Relaxed surfaces of In3Se4 (R-3m)

Miller indices refer to the conventional cell with roughly a = 4.0 Å, c = 38.1 Å. A slab's termination, or an adsorbate's site, needn't be the most stable one. Unless it was free, the lattice is the bulk crystal's, which may come from another functional.

A (0001) slab with InSe2 beyond the crystal's formula (7 In and 10 Se atoms), relaxed in r2SCAN+rVV10:
17
Lattice="3.9966 0 0 -1.9983 3.4611 0 0 0 43.0992" pbc="T T F"
Se -1.952 3.427 7.243
In 0.019 2.262 8.544
Se 1.703 1.452 10.467
In -1.952 3.453 12.346
Se 0 2.305 13.664
Se 1.991 1.113 16.685
In 1.992 3.421 17.984
Se -0.004 2.264 19.917
In 1.994 1.111 21.55
Se 1.994 3.417 23.182
In -0.001 2.266 25.116
Se 1.997 1.113 26.414
Se -1.973 3.428 29.435
In 0.038 2.229 30.753
Se 2.101 1.53 32.63
In 2.014 3.382 34.557
Se 0.03 2.209 35.856

A (0001) slab with InSe2 beyond the crystal's formula (10 In and 14 Se atoms), relaxed in r2SCAN+rVV10:
24
Lattice="3.9966 0 0 0 6.9223 0 0 0 36.5572" pbc="T T F"
Se 0 0.623 7.128
In 1.998 6.271 8.526
In 0 2.172 9.252
Se 0 4.71 9.509
Se 1.998 1.116 10.562
Se 1.998 3.478 13.395
Se 0 6.898 13.428
In 0 2.306 14.69
In 1.998 5.762 14.739
Se 1.998 1.161 16.637
Se 0 4.607 16.648
In 0 0.005 18.266
In 1.998 3.456 18.291
Se 0 2.301 19.921
Se 1.998 5.777 19.91
In 0 4.621 21.819
In 1.998 1.155 21.867
Se 1.998 3.485 23.129
Se 0 6.906 23.163
Se 0 2.345 25.996
Se 1.998 5.673 27.048
In 1.998 1.289 27.305
In 0 4.112 28.031
Se 1.998 2.838 29.429

A (0001) slab (3 In and 4 Se atoms), relaxed in RPBE:
7
Lattice="3.9966 0 0 -1.9983 3.4611 0 0 0 24.2053" pbc="T T F"
Se 0 0 7.02
In 0 2.307 8.388
Se 1.998 1.154 10.39
In 0 0 12.103
Se 0 2.307 13.815
In 1.998 1.154 15.817
Se 0 0 17.185

A (0001) slab with H added as an adsorbate (1 H, 9 In and 12 Se atoms), relaxed in RPBE with the first 12 atoms held:
22
Lattice="0 6.9223 0 -5.9949 3.4611 0 0 0 24.2053" pbc="T T F"
Se 0 0 5.77
Se -1.998 3.461 5.77
Se -3.997 6.922 5.77
In -3.997 2.307 7.138
In 0 2.307 7.138
In -1.998 5.769 7.138
Se -1.998 1.154 9.14
Se -3.997 4.615 9.14
Se 0 4.615 9.14
In 0 0 10.853
In -1.998 3.461 10.853
In -3.997 6.922 10.853
Se -0.005 2.262 12.662
Se -1.961 5.793 12.658
Se -4.038 9.252 12.663
In -0.006 4.401 14.51
In -3.814 4.726 14.505
In -2.188 8.182 14.515
Se -0.004 0.002 15.774
Se -2.006 3.462 16.052
Se -4.005 6.923 16.054
H -0.012 6.928 17.262

A (0001) slab (9 In and 12 Se atoms), relaxed in RPBE with the first 12 atoms held:
21
Lattice="0 6.9223 0 -5.9949 3.4611 0 0 0 24.2053" pbc="T T F"
Se 0 0 5.77
Se -1.998 3.461 5.77
Se -3.997 6.922 5.77
In -3.997 2.307 7.138
In 0 2.307 7.138
In -1.998 5.769 7.138
Se -1.998 1.154 9.14
Se -3.997 4.615 9.14
Se 0 4.615 9.14
In 0 0 10.853
In -1.998 3.461 10.853
In -3.997 6.922 10.853
Se 0 2.301 12.562
Se -1.997 5.768 12.561
Se -3.998 9.229 12.561
In -1.996 1.152 14.575
In -3.999 4.613 14.575
In 0 4.614 14.568
Se -1.998 3.461 15.937
Se -3.997 6.922 15.937
Se 0 6.918 15.941

A (0001) slab with OH added as an adsorbate (1 H, 9 In, 1 O and 12 Se atoms), relaxed in RPBE with the first 12 atoms held:
23
Lattice="0 6.9223 0 -5.9949 3.4611 0 0 0 24.2053" pbc="T T F"
Se 0 0 5.77
Se -1.998 3.461 5.77
Se -3.997 6.922 5.77
In -3.997 2.307 7.138
In 0 2.307 7.138
In -1.998 5.769 7.138
Se -1.998 1.154 9.14
Se -3.997 4.615 9.14
Se 0 4.615 9.14
In 0 0 10.853
In -1.998 3.461 10.853
In -3.997 6.922 10.853
Se -0.041 2.329 12.466
Se -1.959 5.786 12.466
Se -3.993 9.186 12.467
In -0.011 4.615 14.459
In -2.009 8.079 14.457
Se -1.76 3.316 16.012
Se -0.235 6.793 15.986
Se -4.006 7.176 15.984
In -3.983 4.595 16.602
O -3.848 4.504 18.629
H -4.531 5.04 19.066

A (0001) slab with OH added as an adsorbate (1 H, 9 In, 1 O and 12 Se atoms), relaxed in RPBE with the first 12 atoms held:
23
Lattice="0 6.9223 0 -5.9949 3.4611 0 0 0 24.2053" pbc="T T F"
Se 0 0 5.77
Se -1.998 3.461 5.77
Se -3.997 6.922 5.77
In -3.997 2.307 7.138
In 0 2.307 7.138
In -1.998 5.769 7.138
Se -1.998 1.154 9.14
Se -3.997 4.615 9.14
Se 0 4.615 9.14
In 0 0 10.853
In -1.998 3.461 10.853
In -3.997 6.922 10.853
Se -3.998 2.321 12.346
Se -5.986 5.765 12.344
Se -2.009 5.765 12.344
In -4.005 4.676 14.43
H -4.023 7.732 14.541
O -4.018 7.223 15.379
Se -5.874 3.574 16.453
Se -2.16 3.578 16.47
In -5.7 7.846 16.849
In -2.328 7.847 16.846
Se -4.012 7.251 18.703

A (0001) slab with N added as an adsorbate (9 In, 1 N and 12 Se atoms), relaxed in RPBE with the first 12 atoms held:
22
Lattice="0 6.9223 0 -5.9949 3.4611 0 0 0 24.2053" pbc="T T F"
Se 0 0 5.77
Se -1.998 3.461 5.77
Se -3.997 6.922 5.77
In -3.997 2.307 7.138
In 0 2.307 7.138
In -1.998 5.769 7.138
Se -1.998 1.154 9.14
Se -3.997 4.615 9.14
Se 0 4.615 9.14
In 0 0 10.853
In -1.998 3.461 10.853
In -3.997 6.922 10.853
Se -3.99 2.353 12.44
Se -5.981 5.783 12.427
Se -2.033 5.774 12.477
In -3.808 4.466 14.252
In -5.768 7.425 14.95
N -5.124 5.364 15.885
In -2.789 7.907 16.047
Se -2.207 3.589 16.232
Se -0.165 0.322 16.36
Se -4.243 6.075 17.49

A (0001) slab with N added as an adsorbate (9 In, 1 N and 12 Se atoms), relaxed in RPBE with the first 12 atoms held:
22
Lattice="0 6.9223 0 -5.9949 3.4611 0 0 0 24.2053" pbc="T T F"
Se 0 0 5.77
Se -1.998 3.461 5.77
Se -3.997 6.922 5.77
In -3.997 2.307 7.138
In 0 2.307 7.138
In -1.998 5.769 7.138
Se -1.998 1.154 9.14
Se -3.997 4.615 9.14
Se 0 4.615 9.14
In 0 0 10.853
In -1.998 3.461 10.853
In -3.997 6.922 10.853
Se -4.012 2.348 12.547
Se -0.042 2.301 12.547
Se -1.99 5.764 12.555
In -0.012 4.622 14.173
In -2.225 1.605 14.925
In -4.501 4.585 14.925
N -1.114 5.258 15.996
Se -4.328 7.113 15.989
Se -2.388 4.124 16.719
Se -0.769 6.929 16.719

A (0001) slab with N added as an adsorbate (9 In, 1 N and 12 Se atoms), relaxed in RPBE with the first 12 atoms held:
22
Lattice="0 6.9223 0 -5.9949 3.4611 0 0 0 24.2053" pbc="T T F"
Se 0 0 5.77
Se -1.998 3.461 5.77
Se -3.997 6.922 5.77
In -3.997 2.307 7.138
In 0 2.307 7.138
In -1.998 5.769 7.138
Se -1.998 1.154 9.14
Se -3.997 4.615 9.14
Se 0 4.615 9.14
In 0 0 10.853
In -1.998 3.461 10.853
In -3.997 6.922 10.853
Se -0.093 2.361 12.885
Se -1.905 5.822 12.885
Se -3.997 9.122 12.885
In -3.997 4.615 13.968
In -1.998 1.154 14.936
In 0 4.615 14.936
N -3.997 4.615 16.117
Se -5.922 3.503 16.398
Se -2.071 3.503 16.398
Se -3.997 6.838 16.398

A (0001) slab with N added as an adsorbate (9 In, 1 N and 12 Se atoms), relaxed in RPBE with the first 12 atoms held:
22
Lattice="0 6.9223 0 -5.9949 3.4611 0 0 0 24.2053" pbc="T T F"
Se 0 0 5.77
Se -1.998 3.461 5.77
Se -3.997 6.922 5.77
In -3.997 2.307 7.138
In 0 2.307 7.138
In -1.998 5.769 7.138
Se -1.998 1.154 9.14
Se -3.997 4.615 9.14
Se 0 4.615 9.14
In 0 0 10.853
In -1.998 3.461 10.853
In -3.997 6.922 10.853
Se -3.997 2.307 12.225
Se 0 2.307 12.61
Se -1.998 5.769 12.61
N -3.997 2.307 14.061
In -2.157 1.245 15.038
In -3.997 4.432 15.038
In -5.836 8.168 15.038
Se -0.139 0.08 16.371
Se -1.86 3.541 16.371
Se -3.997 6.762 16.371
